Relaxed point defects in Ca4Sb2O (I4/mmm)

Each is one defect in a periodic cell, named by the atoms that it adds and removes. Nearby atoms may have rearranged, and its site needn't be the most stable one. Unless it was free, the lattice is the bulk crystal's, which may come from another functional.

Sb in place of one Ca atom (Ca27O7Sb15, charge +1), loosely relaxed in r2SCAN+rVV10:
49
Lattice="9.3356 -4.6678 0 2.3339 7.0017 -8.1062 2.3339 7.0017 8.1062" pbc="T T T"
Sb 9.347 4.636 -5.816
Sb 4.639 4.712 -5.814
Ca 7.019 2.311 -5.415
Ca 6.992 7.031 -5.421
Sb 2.339 6.975 -5.21
Ca 4.707 4.624 -2.659
Ca 9.31 4.708 -2.674
Ca 4.709 9.393 -2.65
Ca 9.301 -0.058 -2.645
Sb 2.357 2.344 -2.266
Sb 2.335 7 -2.323
Sb 6.995 7.007 -2.254
Sb 11.648 6.987 -2.27
Sb 7.016 2.34 -2.249
O 9.333 -0.017 -0.051
O 4.673 9.347 -0.06
Ca 9.325 -2.383 -0.002
Ca 4.671 -2.332 -0.002
Ca 2.3 0.006 -0.01
Ca 7.002 -0.017 -0.005
Ca 4.676 2.315 0.001
Ca 9.311 2.326 -0.009
Ca 2.328 4.622 -0.009
O 4.663 4.664 0.001
Ca 7.005 4.666 0.004
O 9.348 4.676 0.028
Ca 11.684 4.713 -0.008
Ca 4.7 7.007 -0.017
Ca 9.336 7.019 0.007
Ca 11.703 9.332 -0.006
Ca 7.007 9.351 -0.002
Ca 4.677 11.713 -0.019
O 4.663 -0.007 0.067
O 9.342 9.346 0.078
Sb 6.996 2.33 2.25
Sb 2.336 7 2.182
Sb 7.009 7.009 2.244
Sb 2.289 2.324 2.297
Sb 11.736 7.018 2.303
Ca 9.321 0.013 2.688
Ca 9.302 4.642 2.675
Ca 4.696 4.689 2.68
Ca 4.675 9.32 2.691
Ca 7.015 2.338 5.412
Ca 2.335 7.005 5.399
Ca 7.001 6.997 5.418
Sb 4.698 4.661 5.842
Sb 9.311 4.677 5.837
O 2.334 7 7.718

Sb in place of one Ca atom (Ca27O7Sb15, charge -1), loosely relaxed in r2SCAN+rVV10:
49
Lattice="9.3356 -4.6678 0 2.3339 7.0017 -8.1062 2.3339 7.0017 8.1062" pbc="T T T"
Sb 4.845 4.63 -5.902
Sb 9.249 4.739 -5.866
Ca 7.023 2.332 -5.434
Ca 7.014 7.077 -5.427
Sb 2.33 5.896 -4.949
Ca 4.64 9.354 -2.769
Ca 9.425 -0.03 -2.715
Ca 4.6 4.676 -2.698
Ca 9.357 4.66 -2.75
Sb 7.031 2.362 -2.277
Sb 6.973 7.018 -2.277
Sb 11.65 7.007 -2.277
Sb 2.335 2.356 -2.238
Sb 11.677 2.444 -2.145
O 4.647 0.041 -0.097
Ca 9.304 7.024 -0.068
Ca 4.673 11.737 -0.056
Ca 7.009 0.015 -0.027
Ca 9.337 2.346 0.008
Ca 4.667 2.362 -0.018
Ca 2.34 4.684 0.038
O 4.682 4.712 0.008
Ca 6.998 4.686 -0.032
O 9.324 4.688 0.02
Ca 11.669 4.712 0.018
Ca 4.679 7.047 0.011
Ca 7.009 9.356 -0.027
O 9.356 9.354 -0.024
Ca 9.333 -2.379 0.105
Ca 2.28 0.027 0.071
O 9.34 -0.005 0.091
O 4.677 9.403 0.117
Ca 11.735 9.359 0.074
Sb 2.404 2.388 2.237
Sb 6.995 2.359 2.243
Sb 11.504 6.94 2.218
Sb 2.343 7.032 2.262
Sb 7.008 7.024 2.256
Ca 9.328 0.001 2.645
Ca 9.277 4.637 2.667
Ca 4.683 4.7 2.659
Ca 4.675 9.391 2.687
Ca 7.039 2.357 5.431
Ca 11.674 2.385 5.41
Ca 6.984 7.042 5.459
Sb 4.679 4.661 5.833
Sb 9.344 4.711 5.828
O 11.67 2.353 7.695
Ca 7.041 4.705 8.037

Sb in place of one Ca atom (Ca27O7Sb15, charge -3), loosely relaxed in r2SCAN+rVV10:
49
Lattice="9.3356 -4.6678 0 2.3339 7.0017 -8.1062 2.3339 7.0017 8.1062" pbc="T T T"
Sb 4.936 4.563 -5.925
Sb 9.258 4.861 -5.911
Ca 7.159 2.313 -5.353
Ca 6.999 7.037 -5.389
Sb 10.905 1.542 -4.932
Ca 4.511 4.793 -2.89
Ca 9.405 0.037 -2.778
Ca 9.469 4.488 -2.805
Ca 4.67 9.371 -2.753
Sb 2.357 2.401 -2.258
Sb 6.958 7.017 -2.269
Sb 11.704 6.971 -2.289
Sb 7.013 2.367 -2.249
Sb 2.477 7.084 -2.03
O 4.655 0.05 -0.204
O 9.413 9.321 -0.224
O 9.317 4.642 -0.093
Ca 7 4.677 -0.063
Ca 9.302 6.977 -0.149
Ca 7.015 0.031 -0.046
Ca 9.363 2.342 0.019
Ca 4.661 2.376 -0.032
Ca 2.365 4.705 0.049
Ca 11.691 4.671 -0.011
Ca 7.054 9.377 0.009
Ca 9.352 -2.362 0.083
Ca 2.311 0 0.051
O 9.358 0.01 0.136
O 4.699 4.712 0.148
Ca 4.726 7.057 0.1
Ca 11.762 9.327 0.096
O 4.712 9.422 0.22
Ca 4.687 11.77 0.172
Sb 11.313 6.736 2.126
Sb 6.996 2.349 2.246
Sb 2.41 2.377 2.237
Sb 11.666 2.359 2.296
Sb 7.038 7.034 2.266
Ca 9.34 0.003 2.63
Ca 4.697 4.689 2.647
Ca 9.232 4.601 2.711
Ca 4.661 9.484 2.67
Ca 2.354 7.01 5.44
Ca 7.073 2.351 5.478
Ca 6.985 7.031 5.469
Sb 4.68 4.655 5.832
Sb 9.377 4.704 5.831
O 2.367 7.031 7.707
Ca 7.068 4.682 8.045

Sb in place of one Ca atom (Ca27O7Sb15, charge -5), loosely relaxed in r2SCAN+rVV10:
49
Lattice="9.3356 -4.6678 0 2.3339 7.0017 -8.1062 2.3339 7.0017 8.1062" pbc="T T T"
Sb 4.947 4.265 -5.965
Sb 9.151 4.739 -5.883
Ca 6.731 6.985 -5.429
Ca 7.078 2.251 -5.306
Sb 3.228 6.885 -5.074
Ca 4.434 9.097 -3.003
Ca 4.456 4.909 -2.927
Ca 9.463 0.052 -2.805
Ca 9.402 4.572 -2.784
Sb 2.319 2.408 -2.258
Sb 11.686 6.903 -2.28
Sb 6.971 6.988 -2.284
Sb 7.043 2.309 -2.22
Sb 11.536 2.371 -1.931
O 9.381 9.275 -0.371
O 4.605 0.03 -0.158
Ca 4.656 2.405 -0.065
Ca 6.967 4.693 -0.067
Ca 9.32 6.979 -0.076
Ca 6.987 9.324 -0.101
Ca 2.26 -0.004 0.035
Ca 6.979 -0.026 0.026
O 4.691 4.758 0.013
Ca 4.631 7.05 0.031
Ca 11.695 9.323 -0.025
Ca 9.296 2.326 0.113
Ca 2.331 4.727 0.053
O 9.278 4.663 0.084
Ca 11.659 4.691 0.082
Ca 9.359 -2.44 0.274
O 9.305 -0.031 0.253
O 4.651 9.363 0.266
Ca 4.708 11.764 0.266
Sb 2.578 2.637 2.172
Sb 11.506 6.966 2.206
Sb 6.954 2.336 2.251
Sb 7.015 6.996 2.258
Sb 11.647 2.387 2.355
Ca 9.28 4.693 2.648
Ca 9.352 -0.01 2.664
Ca 4.713 4.748 2.668
Ca 4.707 9.356 2.661
Ca 7.019 2.308 5.408
Ca 11.671 2.342 5.441
Ca 6.942 7.013 5.498
Sb 4.624 4.647 5.819
Sb 9.365 4.725 5.826
O 11.628 2.336 7.673
Ca 6.988 4.626 8.026

Sb in place of one Ca atom (Ca27O7Sb15, charge -2, atomic moments summing to 0.4 μB), relaxed in r2SCAN+rVV10:
49
Lattice="9.3356 -4.6678 0 2.3339 7.0017 -8.1062 2.3339 7.0017 8.1062" pbc="T T T"
Sb 4.781 4.606 -5.874
Sb 9.249 4.988 -5.847
Ca 7.099 2.321 -5.396
Ca 6.926 7.067 -5.378
Sb 10.345 2.293 -5.185
Ca 4.668 4.707 -2.759
Ca 9.408 0.081 -2.746
Ca 9.406 4.548 -2.718
Ca 4.687 9.344 -2.714
Sb 2.368 2.39 -2.271
Sb 11.699 6.957 -2.278
Sb 7.007 2.351 -2.244
Sb 7.024 6.997 -2.244
Sb 2.457 6.985 -2.123
O 4.656 0.024 -0.127
Ca 7.023 0.04 -0.054
O 9.356 4.635 -0.087
Ca 9.37 6.964 -0.052
O 9.413 9.316 -0.097
Ca 11.746 9.34 -0.062
Ca 4.689 -2.318 -0.026
Ca 2.294 0.004 0.045
Ca 4.667 2.348 -0.009
Ca 9.384 2.324 0.012
Ca 11.717 4.62 -0.041
Ca 2.374 4.672 0.016
Ca 7.033 4.654 -0.021
Ca 4.737 7.005 0.046
Ca 7.052 9.35 0.006
Ca 9.337 -2.376 0.099
O 9.368 0 0.073
O 4.723 4.681 0.088
O 4.726 9.356 0.105
Ca 4.678 11.738 0.13
Sb 2.394 2.39 2.248
Sb 11.565 6.669 2.249
Sb 7.02 2.335 2.265
Sb 2.364 7.002 2.27
Sb 7.073 6.996 2.267
Ca 4.736 9.309 2.648
Ca 9.383 0.037 2.652
Ca 9.276 4.592 2.723
Ca 4.704 4.669 2.653
Ca 2.39 7.005 5.419
Ca 7.05 2.327 5.467
Ca 6.988 7.01 5.467
Sb 4.698 4.635 5.839
Sb 9.366 4.714 5.844
O 2.376 7.012 7.675

Ca in place of one O atom (Ca29O6Sb14, charge +2), relaxed in r2SCAN+rVV10:
49
Lattice="9.3356 -4.6678 0 2.3339 7.0017 -8.1062 2.3339 7.0017 8.1062" pbc="T T T"
Ca 6.949 4.676 -8.073
Sb 4.651 4.765 -5.853
Sb 9.281 4.668 -5.805
Ca 6.938 2.398 -5.339
Ca 6.964 6.995 -5.277
Ca 11.608 2.333 -5.223
Ca 4.666 4.731 -2.681
Ca 9.279 4.654 -2.665
Ca 4.582 9.265 -2.689
Ca 9.291 0.043 -2.595
Ca 5.037 0.038 -2.51
Sb 2.33 2.42 -2.251
Sb 7.026 2.403 -2.167
Sb 11.53 6.908 -2.154
Sb 11.644 2.344 -2.118
Sb 6.93 6.99 -2.128
Ca 2.36 -0.001 -0.054
O 4.672 -0.001 -0.14
Ca 9.29 -2.316 0.003
O 9.31 -0.019 -0.018
Ca 4.652 2.305 -0.018
Ca 4.597 11.66 -0.025
Ca 6.997 -0.016 0.121
Ca 9.295 2.325 0.094
Ca 2.302 4.653 0.052
Ca 6.959 4.654 0.11
Ca 11.595 4.665 0.114
Ca 9.252 6.987 0.113
Ca 6.938 9.341 0.079
O 9.244 9.338 0.083
Ca 11.507 9.334 0.141
O 4.629 4.619 0.208
Ca 4.621 6.998 0.154
O 4.601 9.377 0.217
O 9.274 4.66 0.252
Sb 2.243 2.241 2.242
Sb 6.988 2.248 2.333
Sb 11.588 2.289 2.336
Sb 11.578 7.062 2.332
Sb 6.955 7.025 2.388
Ca 4.609 4.264 2.593
Ca 4.631 9.737 2.608
Ca 9.267 4.672 2.73
Ca 9.271 -0.101 2.776
Ca 4.585 6.992 4.176
Ca 11.073 2.268 5.408
Ca 6.925 2.277 5.497
Sb 4.584 4.571 5.86
Sb 9.275 4.653 5.93

Ca in place of one O atom (Ca29O6Sb14, charge +4), loosely relaxed in r2SCAN+rVV10:
49
Lattice="9.3356 -4.6678 0 2.3339 7.0017 -8.1062 2.3339 7.0017 8.1062" pbc="T T T"
Ca 6.947 4.679 -8.069
Sb 4.601 4.822 -5.884
Sb 9.324 4.621 -5.836
Ca 6.913 2.405 -5.34
Ca 6.983 6.993 -5.255
Ca 11.593 2.342 -5.088
Ca 4.668 4.734 -2.677
Ca 9.278 4.66 -2.67
Ca 4.579 9.233 -2.695
Ca 9.299 0.079 -2.625
Ca 5.089 0.026 -2.546
Sb 2.252 2.371 -2.214
Sb 7.02 2.414 -2.185
Sb 11.643 2.343 -2.071
Sb 6.939 6.984 -2.125
Sb 11.553 6.952 -2.14
O 4.698 -0.004 -0.184
Ca 2.479 0.012 -0.071
Ca 9.293 -2.201 0.02
O 9.309 0.003 0.031
Ca 4.67 2.323 -0.039
Ca 2.315 4.665 0.049
Ca 4.579 11.548 -0.019
Ca 6.994 0.015 0.129
Ca 9.283 2.341 0.101
Ca 6.963 4.656 0.117
Ca 11.584 4.65 0.123
Ca 9.245 6.973 0.118
Ca 6.935 9.32 0.087
Ca 11.41 9.324 0.118
O 9.224 9.352 0.124
O 4.631 4.613 0.215
Ca 4.643 6.988 0.153
O 4.6 9.36 0.226
O 9.279 4.666 0.317
Sb 2.201 2.176 2.224
Sb 6.966 2.261 2.335
Sb 11.615 2.286 2.285
Sb 11.639 7.115 2.313
Sb 6.999 7.023 2.377
Ca 4.571 4.255 2.592
Ca 4.631 9.722 2.642
Ca 9.271 4.67 2.73
Ca 9.266 -0.082 2.759
Ca 4.624 6.982 4.167
Ca 11.064 2.226 5.217
Ca 6.883 2.276 5.468
Sb 4.51 4.616 5.901
Sb 9.319 4.604 5.963

Ca in place of one O atom (Ca29O6Sb14, charge +3, atomic moments summing to 0.2 μB), relaxed in r2SCAN+rVV10:
49
Lattice="9.3356 -4.6678 0 2.3339 7.0017 -8.1062 2.3339 7.0017 8.1062" pbc="T T T"
Ca 6.951 4.675 -8.075
Sb 4.631 4.79 -5.861
Sb 9.3 4.645 -5.816
Ca 6.928 2.402 -5.328
Ca 6.97 6.991 -5.257
Ca 11.6 2.333 -5.155
Ca 4.669 4.728 -2.675
Ca 9.271 4.658 -2.662
Ca 4.58 9.248 -2.692
Ca 9.289 0.06 -2.606
Ca 5.068 0.03 -2.519
Sb 2.29 2.392 -2.237
Sb 7.032 2.405 -2.179
Sb 11.648 2.342 -2.091
Sb 11.54 6.921 -2.147
Sb 6.931 6.988 -2.133
Ca 2.419 0.002 -0.061
O 4.679 -0.004 -0.149
Ca 9.286 -2.262 0.013
O 9.306 -0.017 0.018
Ca 4.665 2.312 -0.031
Ca 4.59 11.61 -0.022
Ca 6.993 -0.001 0.125
Ca 9.287 2.329 0.098
Ca 2.304 4.657 0.052
Ca 6.96 4.653 0.111
Ca 11.591 4.66 0.117
Ca 9.243 6.979 0.11
Ca 6.94 9.333 0.079
O 9.24 9.343 0.065
Ca 11.461 9.329 0.123
O 4.626 4.615 0.211
Ca 4.631 6.996 0.156
O 4.603 9.378 0.219
O 9.278 4.66 0.275
Sb 2.223 2.218 2.231
Sb 6.977 2.252 2.346
Sb 11.598 2.292 2.316
Sb 11.598 7.094 2.316
Sb 6.978 7.031 2.387
Ca 4.588 4.248 2.59
Ca 4.628 9.741 2.618
Ca 9.267 4.673 2.726
Ca 9.266 -0.09 2.77
Ca 4.617 6.989 4.148
Ca 11.079 2.258 5.34
Ca 6.908 2.28 5.492
Sb 4.545 4.599 5.872
Sb 9.301 4.63 5.941

Ca in place of one Sb atom (Ca29O7Sb13, charge +1, atomic moments summing to 0.6 μB), relaxed in r2SCAN+rVV10:
49
Lattice="9.3356 -4.6678 0 2.3339 7.0017 -8.1062 2.3339 7.0017 8.1062" pbc="T T T"
Ca 7.014 4.661 -8.055
Ca 2.359 6.979 -5.97
Sb 9.399 4.603 -5.782
Sb 4.631 4.724 -5.784
Ca 7.04 2.339 -5.386
Ca 6.969 6.999 -5.385
Ca 11.599 2.387 -2.938
Ca 9.17 -0.181 -2.625
Ca 4.814 4.511 -2.583
Ca 9.149 4.879 -2.586
Ca 4.859 9.484 -2.641
Sb 2.356 2.324 -2.252
Sb 7.069 2.307 -2.223
Sb 6.965 7.04 -2.216
Sb 11.668 6.965 -2.248
Ca 2.4 -0.005 -0.08
Ca 11.624 9.318 -0.065
Ca 4.682 11.628 -0.054
Ca 9.336 -2.314 -0.046
O 4.687 -0.014 0.044
O 9.321 -0.03 -0.003
Ca 9.331 2.333 0.001
Ca 2.338 4.645 -0.021
O 4.678 4.635 0.027
Ca 11.662 4.69 0.009
Ca 4.672 7.009 -0.01
O 4.687 9.352 0.031
Ca 7 -0.012 0.073
Ca 4.686 2.313 0.06
Ca 6.999 4.67 0.098
O 9.316 4.707 0.098
Ca 9.32 7.021 0.092
Ca 7.017 9.344 0.077
O 9.335 9.342 0.066
Sb 2.332 6.994 2.207
Sb 2.281 2.276 2.299
Sb 6.993 2.317 2.288
Sb 6.991 7.02 2.297
Sb 11.73 7.061 2.306
Ca 9.345 -0.02 2.692
Ca 9.327 4.646 2.678
Ca 4.664 4.68 2.688
Ca 4.666 9.348 2.688
Ca 6.976 2.314 5.425
Ca 2.345 6.994 5.402
Ca 7.047 7.007 5.427
Sb 9.302 4.624 5.865
Sb 4.728 4.678 5.863
O 2.344 6.989 8.015

Ca in place of one Sb atom (Ca29O7Sb13, charge +3), relaxed in r2SCAN+rVV10:
49
Lattice="9.3356 -4.6678 0 2.3339 7.0017 -8.1062 2.3339 7.0017 8.1062" pbc="T T T"
O 11.569 2.339 -7.954
Ca 6.962 4.687 -8.027
Sb 9.287 4.691 -5.83
Ca 11.202 2.31 -5.676
Sb 4.553 4.698 -5.677
Ca 7.171 7.005 -5.462
Ca 6.981 2.289 -5.43
Ca 4.172 7.007 -3.676
Ca 9.247 4.726 -2.657
Ca 9.28 -0.114 -2.633
Ca 4.781 4.151 -2.507
Ca 4.805 9.837 -2.511
Sb 6.882 7.031 -2.292
Sb 7.082 2.231 -2.25
Sb 2.3 2.261 -2.162
Sb 11.603 7.047 -2.241
O 9.324 4.648 -0.247
O 4.632 9.377 -0.158
O 9.354 -0.005 -0.132
O 4.652 4.61 -0.095
Ca 11.551 9.341 -0.071
Ca 9.288 -2.334 0.031
Ca 7.005 -0.009 0.005
Ca 9.325 2.322 -0.016
Ca 2.329 4.619 0.03
Ca 6.994 4.642 0.006
Ca 11.64 4.685 -0.041
Ca 4.66 7 0.006
Ca 9.265 6.995 0.002
Ca 2.296 0.006 0.147
Ca 4.658 2.279 0.147
O 9.257 9.342 0.106
Ca 6.956 9.365 0.077
Ca 4.602 11.698 0.1
O 4.655 -0.005 0.231
Sb 11.647 2.328 2.187
Sb 6.95 6.993 2.241
Sb 7.035 2.364 2.262
Sb 11.564 6.918 2.262
Sb 2.268 2.321 2.411
Ca 9.3 0.027 2.758
Ca 4.683 4.714 2.766
Ca 9.306 4.652 2.786
Ca 4.587 9.3 2.807
Ca 11.629 2.348 5.393
Ca 6.935 2.386 5.405
Ca 7.012 6.999 5.39
Sb 9.285 4.653 5.897
Sb 4.71 4.801 5.946

Ca in place of one Sb atom (Ca29O7Sb13, charge +5), relaxed in r2SCAN+rVV10:
49
Lattice="9.3356 -4.6678 0 2.3339 7.0017 -8.1062 2.3339 7.0017 8.1062" pbc="T T T"
Ca 7.027 4.648 -8.035
O 2.424 7 -8.018
Sb 4.697 4.68 -5.813
Ca 2.762 7.019 -5.776
Sb 9.442 4.646 -5.701
Ca 6.761 2.322 -5.486
Ca 6.994 7.051 -5.373
Ca 9.686 2.332 -3.838
Ca 4.867 4.522 -2.65
Ca 4.811 9.555 -2.63
Ca 9.154 -0.532 -2.532
Ca 9.146 5.206 -2.515
Sb 7.17 2.294 -2.281
Sb 2.412 2.357 -2.24
Sb 11.686 7.011 -2.167
Sb 6.863 7.107 -2.238
O 4.675 4.698 -0.26
O 9.396 -0.016 -0.206
O 9.36 4.698 -0.163
O 4.628 9.333 -0.155
Ca 2.46 0.012 -0.095
O 4.754 -0.005 -0.048
Ca 4.743 2.328 0.006
Ca 2.373 4.574 0.045
Ca 7.007 4.688 0.039
Ca 6.988 9.361 0.011
Ca 4.727 11.672 0.014
Ca 9.386 -2.358 0.066
Ca 7.043 -0.044 0.069
Ca 9.276 2.329 0.077
Ca 11.672 4.794 0.119
Ca 4.741 7.017 0.066
Ca 9.311 7.047 0.147
Ca 11.68 9.311 0.113
O 9.323 9.328 0.214
Sb 2.341 7.007 2.13
Sb 7.026 2.322 2.258
Sb 2.419 2.382 2.287
Sb 6.972 6.961 2.296
Sb 11.737 7.018 2.4
Ca 9.398 0.013 2.844
Ca 9.272 4.611 2.835
Ca 4.715 4.67 2.823
Ca 4.731 9.328 2.796
Ca 6.975 2.329 5.409
Ca 2.378 6.982 5.406
Ca 7.084 6.942 5.467
Sb 4.735 4.704 5.899
Sb 9.284 4.487 5.954

Ca in place of one Sb atom (Ca29O7Sb13, charge -1, atomic moments summing to 1.2 μB), relaxed in r2SCAN+rVV10:
49
Lattice="9.3356 -4.6678 0 2.3339 7.0017 -8.1062 2.3339 7.0017 8.1062" pbc="T T T"
Ca 6.992 4.664 -8.076
Ca 2.405 7.005 -5.89
Sb 9.366 4.626 -5.817
Sb 4.652 4.693 -5.837
Ca 7.014 2.345 -5.407
Ca 6.92 7.017 -5.374
Ca 11.518 2.306 -2.828
Ca 9.159 -0.154 -2.652
Ca 9.191 4.855 -2.661
Ca 4.752 9.385 -2.682
Ca 4.775 4.591 -2.643
Sb 2.325 2.33 -2.27
Sb 7.018 2.337 -2.228
Sb 6.999 7.024 -2.207
Sb 11.653 7.015 -2.246
Ca 2.376 0.002 -0.094
Ca 4.662 11.628 -0.051
Ca 9.333 -2.304 -0.035
O 4.664 -0.002 -0.007
Ca 4.655 2.342 0.025
Ca 9.344 2.332 -0.002
Ca 11.648 4.642 -0.014
Ca 2.317 4.7 -0.041
Ca 4.635 7.004 -0.006
Ca 6.998 9.325 0.049
Ca 11.631 9.332 -0.043
Ca 6.979 0.008 0.067
O 9.294 -0.029 0.064
O 4.679 4.651 0.064
Ca 6.995 4.674 0.083
Ca 9.332 7.012 0.089
O 4.676 9.35 0.058
O 9.33 9.34 0.082
O 9.308 4.701 0.175
Sb 2.309 2.314 2.246
Sb 6.971 2.313 2.288
Sb 11.662 2.334 2.284
Sb 6.989 7.014 2.304
Sb 11.73 7.064 2.298
Ca 9.346 -0.011 2.675
Ca 9.335 4.642 2.659
Ca 4.628 4.679 2.662
Ca 4.644 9.346 2.669
Ca 6.975 2.312 5.421
Ca 11.666 2.331 5.429
Ca 7.021 7.019 5.441
Sb 4.681 4.654 5.849
Sb 9.285 4.647 5.869
O 2.339 6.999 8.042

Ca in place of one Sb atom (Ca29O7Sb13, charge +2, atomic moments summing to 0.3 μB), loosely relaxed in r2SCAN+rVV10:
49
Lattice="9.3356 -4.6678 0 2.3339 7.0017 -8.1062 2.3339 7.0017 8.1062" pbc="T T T"
O 11.574 2.342 -7.971
Ca 6.975 4.689 -8.028
Sb 9.281 4.696 -5.848
Ca 11.183 2.281 -5.669
Sb 4.567 4.725 -5.676
Ca 6.992 2.284 -5.429
Ca 7.114 7.003 -5.445
Ca 3.972 7.039 -3.534
Ca 9.339 -0.068 -2.669
Ca 9.271 4.694 -2.678
Ca 4.763 4.175 -2.508
Ca 4.812 9.788 -2.46
Sb 6.883 7.029 -2.284
Sb 2.296 2.238 -2.188
Sb 7.063 2.218 -2.248
Sb 11.622 7.049 -2.249
O 9.331 4.636 -0.256
O 9.354 -0.002 -0.119
O 4.654 4.605 -0.09
Ca 11.668 4.661 -0.069
Ca 11.56 9.344 -0.079
Ca 9.296 -2.33 0.026
Ca 7.005 -0.01 0.003
Ca 9.327 2.32 -0.029
Ca 2.335 4.632 0.003
Ca 6.993 4.644 -0.011
Ca 4.666 7.018 -0.019
Ca 9.276 6.982 -0.028
O 4.675 9.414 0.01
Ca 2.292 0.011 0.148
Ca 4.65 2.278 0.14
O 9.271 9.34 0.092
Ca 6.977 9.367 0.105
Ca 4.613 11.706 0.106
O 4.653 -0.006 0.218
Sb 11.649 2.327 2.194
Sb 11.532 6.907 2.226
Sb 6.963 6.98 2.247
Sb 7.031 2.366 2.259
Sb 2.269 2.33 2.409
Ca 4.599 9.33 2.744
Ca 9.307 0.019 2.752
Ca 9.313 4.645 2.767
Ca 4.67 4.709 2.761
Ca 11.634 2.348 5.39
Ca 6.934 2.371 5.41
Ca 7.001 6.996 5.397
Sb 9.297 4.66 5.881
Sb 4.729 4.796 5.947

Ca in place of one Sb atom (Ca29O7Sb13, charge +4, atomic moments summing to 0.2 μB), relaxed in r2SCAN+rVV10:
49
Lattice="9.3356 -4.6678 0 2.3339 7.0017 -8.1062 2.3339 7.0017 8.1062" pbc="T T T"
Ca 7.031 4.647 -8.036
O 2.425 6.996 -7.965
Sb 4.7 4.663 -5.814
Sb 9.434 4.653 -5.699
Ca 2.775 7.019 -5.707
Ca 6.779 2.319 -5.477
Ca 7.008 7.052 -5.387
Ca 9.72 2.328 -3.785
Ca 4.814 4.556 -2.652
Ca 4.77 9.511 -2.627
Ca 9.18 -0.511 -2.515
Ca 9.19 5.191 -2.513
Sb 7.131 2.296 -2.279
Sb 2.399 2.323 -2.24
Sb 11.694 7.048 -2.17
Sb 6.889 7.102 -2.243
O 4.672 4.695 -0.265
O 9.382 -0.03 -0.178
O 9.352 4.711 -0.15
O 4.632 9.333 -0.158
Ca 2.449 0.001 -0.082
O 4.746 -0.007 -0.016
Ca 4.733 2.333 -0.005
Ca 9.312 2.336 0.025
Ca 2.365 4.612 0.002
Ca 7.006 4.689 0.02
Ca 4.707 7.015 0.023
Ca 6.988 9.354 0.005
Ca 4.715 11.672 0.022
Ca 9.388 -2.366 0.087
Ca 7.041 -0.037 0.07
Ca 11.669 4.759 0.066
Ca 9.321 7.05 0.142
Ca 11.692 9.316 0.128
O 9.328 9.331 0.221
Sb 7.036 2.335 2.24
Sb 2.344 7.009 2.158
Sb 2.429 2.395 2.279
Sb 6.963 6.959 2.286
Sb 11.725 7.002 2.403
Ca 9.402 0.028 2.824
Ca 9.292 4.612 2.82
Ca 4.704 4.676 2.815
Ca 4.712 9.317 2.791
Ca 6.988 2.332 5.404
Ca 2.375 6.983 5.393
Ca 7.075 6.94 5.461
Sb 4.725 4.689 5.897
Sb 9.299 4.509 5.954

One O vacancy (Ca64O15Sb32, charge +2), relaxed in r2SCAN+rVV10:
111
Lattice="-9.3356 -9.3356 0 9.3356 -9.3356 0 0 0 16.2125" pbc="T T T"
Ca 0.001 -16.168 0
Ca -2.345 -13.981 0
O 0 -13.97 0.002
Ca 2.345 -13.982 0
Ca -4.647 -11.68 0
Ca 0.001 -11.655 0
Ca 4.648 -11.681 0
Ca -6.835 -9.336 -0.001
O -4.636 -9.336 0
Ca -2.319 -9.335 0
O 0 -9.336 0
Ca 2.32 -9.336 0
O 4.636 -9.336 0
Ca 6.836 -9.335 0.001
Ca -4.647 -6.991 0
Ca 0.001 -7.017 0
Ca 4.648 -6.991 0
O -4.667 -4.668 0
Ca -2.345 -4.69 0
O 0.001 -4.701 -0.001
Ca 2.346 -4.69 0
O 4.668 -4.668 0
Ca 0 -2.503 0
Sb -7.051 -11.614 2.231
Sb -7.051 -7.058 2.23
Sb 7.055 -7.057 2.23
Sb -2.281 -2.28 2.23
Sb -2.336 -11.674 2.261
Sb 2.341 -11.675 2.261
Sb -2.335 -6.997 2.261
Sb 2.34 -6.998 2.261
Ca 0.001 -13.962 2.727
Ca -4.626 -9.335 2.725
Ca 0.001 -9.335 2.704
Ca 4.629 -9.336 2.726
Ca -4.666 -4.668 2.691
Ca 0.001 -4.708 2.727
Ca 4.669 -4.668 2.691
Ca 0.001 0 2.972
Ca -2.333 -11.667 5.443
Ca 2.331 -11.668 5.443
Ca 6.991 -11.678 5.45
Ca -2.332 -7.004 5.443
Ca 2.331 -7.004 5.443
Ca 6.991 -6.993 5.45
Ca -6.992 -6.993 5.45
Ca 2.343 -2.343 5.45
Sb -0.001 -9.335 5.847
Sb -4.67 -4.668 5.833
Sb 4.666 -4.667 5.833
Sb -0.002 -14.004 5.854
Sb -4.671 -9.335 5.854
Sb 4.665 -9.336 5.854
Sb -0.002 -4.666 5.854
Sb 0 0 5.942
Ca 0 -16.319 8.106
Ca -2.337 -13.999 8.106
Ca 2.338 -13.999 8.106
Ca -4.663 -11.672 8.107
O -2.333 -11.669 8.107
Ca 0 -11.668 8.106
O 2.333 -11.669 8.106
Ca 4.663 -11.673 8.106
Ca -6.983 -9.336 8.107
Ca -2.331 -9.336 8.106
Ca 2.332 -9.336 8.107
Ca 6.984 -9.336 8.105
O -6.996 -6.997 8.107
Ca -4.663 -6.999 8.107
O -2.333 -7.002 8.107
Ca 0 -7.004 8.106
O 2.334 -7.002 8.106
Ca 4.663 -6.999 8.106
O 6.996 -6.996 8.106
Ca -2.337 -4.672 8.107
Ca 2.338 -4.672 8.106
Ca 0 -2.352 8.107
O -2.339 -2.339 8.106
O 2.34 -2.339 8.107
Sb 0 0.001 10.27
Sb -4.665 -14.004 10.38
Sb 0.003 -14.006 10.359
Sb -4.665 -9.336 10.359
Sb 0.002 -9.336 10.366
Sb 4.672 -9.336 10.358
Sb -4.666 -4.668 10.38
Sb 0.003 -4.667 10.358
Ca -6.99 -11.678 10.763
Ca -2.33 -11.668 10.77
Ca 2.333 -11.667 10.77
Ca -6.99 -6.993 10.763
Ca -2.33 -7.003 10.77
Ca 2.334 -7.004 10.77
Ca 6.993 -6.993 10.763
Ca -2.342 -2.343 10.763
Ca 0 0 13.242
Ca 0 -13.963 13.486
Ca -4.628 -9.335 13.487
Ca 0 -9.336 13.509
Ca 4.628 -9.336 13.487
Ca -4.668 -4.668 13.521
Ca 0 -4.708 13.486
Ca 4.667 -4.668 13.521
Sb -2.339 -11.674 13.952
Sb 2.337 -11.674 13.951
Sb -7.053 -11.614 13.983
Sb 7.051 -11.614 13.983
Sb -7.054 -7.056 13.983
Sb 7.053 -7.056 13.982
Sb -2.339 -6.997 13.952
Sb 2.337 -6.998 13.952
